Relaxed surfaces of Al23O7 (P3m1)

Miller indices refer to the conventional cell with roughly a = 2.8 Å, c = 57.4 Å. A slab's termination, or an adsorbate's site, needn't be the most stable one. Unless it was free, the lattice is the bulk crystal's, which may come from another functional.

A (0001) slab (Al23O7), relaxed in r2SCAN+rVV10 with the first 25 atoms held:
30
Lattice="2.8292 0 0 -1.4146 2.4501 0 0 0 69.0971" pbc="T T F"
Al 1.415 0.817 11.575
Al 0 1.633 13.855
Al 0 0 16.143
Al 1.415 0.817 18.431
Al 0 1.633 20.709
Al 0 0 22.983
Al 1.415 0.817 25.307
O 1.415 0.817 27.234
Al 0 0 28.224
O 0 1.633 29.187
Al 0 1.633 31.148
O 0 1.633 33.089
Al 0 0 34.066
O 1.415 0.817 35.042
Al 1.415 0.817 36.984
O 1.415 0.817 38.944
Al 0 0 39.908
O 0 1.633 40.897
Al 0 1.633 42.824
Al 1.415 0.817 45.167
Al 0 0 47.458
Al 0 1.633 49.756
Al 1.415 0.817 52.053
Al 0 0 54.353
Al 0 1.633 56.665
Al 0 1.633 6.967
Al 0 0 9.292
Al 1.415 0.817 58.935
Al 0 0 61.313
O 0 1.633 62.027
